Relaxed structures: Zn0.6875Cd0.3125Se/Hg0.3125Zn0.5625Mg0.125S0.3125Se0.6875 on Zn0.875Cd0.125Se(001)

Each layer is strained to the substrate's lattice, and an alloy is one quasirandom cell.

Bulk Hg0.3125Zn0.5625Mg0.125S0.3125Se0.6875, strained in its (001) plane (5 Hg, 2 Mg, 5 S, 11 Se and 9 Zn atoms), relaxed in r2SCAN+rVV10:
32
Lattice="8.0695 0 0 0 8.0695 0 0 0 11.6324" pbc="T T T"
Hg 4.127 4.08 0.732
Zn 8.031 4.062 0.701
Hg 4.189 8.003 0.815
Mg 7.953 8.015 0.807
Se 1.905 4.173 2.138
Se 1.971 7.986 2.24
Se 6.198 4.051 2.352
S 6.129 8.049 2.468
Zn 6.029 1.981 3.72
Hg 2.016 2.092 3.715
Zn 6.086 6.085 3.77
Mg 1.983 6.047 3.85
S 4.123 5.933 5.032
S 4.159 2.122 5.107
S 7.982 6.065 5.174
Se 7.945 1.997 5.254
Zn 4.122 4.057 6.424
Zn 8.02 4.12 6.492
Hg 4.043 8.046 6.529
Zn 8.063 7.974 6.538
Se 2.038 4.151 7.772
Se 6.056 4.045 7.942
S 1.879 7.933 7.892
Se 6.179 8.06 8.065
Hg 1.932 2.004 9.32
Zn 1.938 6.078 9.303
Zn 6.1 2.056 9.37
Zn 6.075 6.014 9.387
Se 4.002 6.078 10.631
Se 4.134 1.981 10.771
Se 8.052 6.002 10.831
Se 7.932 2.048 10.978

A superlattice of the two layers (6 Cd, 8 Hg, 4 Mg, 9 S, 39 Se and 30 Zn atoms), relaxed in r2SCAN:
96
Lattice="8.0695 0 0 0 8.0695 0 0 0 35.1514" pbc="T T T"
Zn 4.121 4.059 0.743
Cd 4.093 8.065 0.729
Zn 8.037 4.115 0.84
Zn 8.037 7.977 0.795
Se 2.058 4.053 2.154
Se 1.934 8.052 2.222
Se 6.052 4.067 2.281
Se 6.161 8.037 2.332
Zn 1.99 2.031 3.57
Zn 6.092 2.024 3.646
Zn 1.999 6.04 3.62
Zn 6.081 6.045 3.746
Se 4.018 1.921 4.949
Se 3.999 6.149 5.032
Se 0.031 2.033 5.063
Se 0.05 6.038 5.128
Zn 0.034 0.028 6.505
Zn 4.003 0.033 6.507
Zn 0.032 4.008 6.515
Cd 3.988 4.004 6.532
Se 6.053 0.007 7.857
Se 2.019 0.114 7.981
Se 6.165 4.035 7.961
Se 1.89 3.925 8.089
Zn 1.982 1.998 9.586
Cd 6.091 1.992 9.587
Cd 1.984 6.082 9.565
Cd 6.101 6.083 9.577
Se 3.926 2.112 11.065
Se 0.109 1.988 11.182
Se 4.037 5.956 11.181
Se 0.011 6.074 11.297
Zn 0.028 4.003 12.606
Zn 4 4.005 12.636
Zn 0.026 0.029 12.656
Cd 3.998 0.034 12.667
Se 6.063 3.995 13.995
Se 6.167 0.03 14.13
Se 1.995 4.019 14.084
Se 1.888 0.012 14.212
Zn 6.102 6.012 15.409
Zn 6.086 2.053 15.501
Zn 1.933 6.02 15.529
Zn 1.935 2.048 15.566
Se 4.059 6.058 16.741
Se 4.039 1.994 16.819
Se 8.016 2.069 17.021
Se 8.002 6.01 16.971
Zn 8.023 4.054 18.441
Hg 4.144 4.055 18.467
Hg 4.165 8.021 18.518
Mg 7.947 8.062 18.533
Se 1.912 4.169 19.872
Se 1.962 7.976 19.97
Se 6.2 4.034 20.099
S 6.115 8.063 20.182
Hg 2.012 2.082 21.444
Zn 6.028 1.973 21.477
Zn 6.088 6.089 21.49
Mg 1.993 6.035 21.582
S 4.128 5.938 22.774
S 4.152 2.121 22.857
S 7.987 6.064 22.907
Se 7.951 1.994 23.002
Zn 4.119 4.058 24.17
Zn 8.017 4.122 24.239
Zn 0.002 7.969 24.283
Hg 4.042 8.044 24.283
Se 2.034 4.154 25.529
Se 6.053 4.047 25.701
S 1.88 7.936 25.654
Se 6.183 8.059 25.817
Hg 1.924 2.009 27.086
Zn 6.089 2.053 27.13
Zn 1.94 6.079 27.067
Zn 6.08 6.018 27.153
Se 4.004 6.082 28.403
Se 4.127 1.97 28.546
Se 8.055 6.018 28.607
Se 7.923 2.046 28.749
Hg 4.131 4.075 30.131
Zn 8.033 4.066 30.095
Hg 4.178 7.995 30.239
Mg 7.95 8.026 30.234
Se 1.908 4.156 31.547
Se 1.965 7.97 31.68
Se 6.203 4.063 31.754
S 6.129 8.047 31.897
Zn 6.045 2 33.126
Hg 2.024 2.084 33.145
Zn 6.101 6.072 33.211
Mg 1.995 6.011 33.27
S 4.182 2.149 34.53
S 4.126 5.932 34.479
S 8.005 6.039 34.623
Se 7.942 2.019 34.686
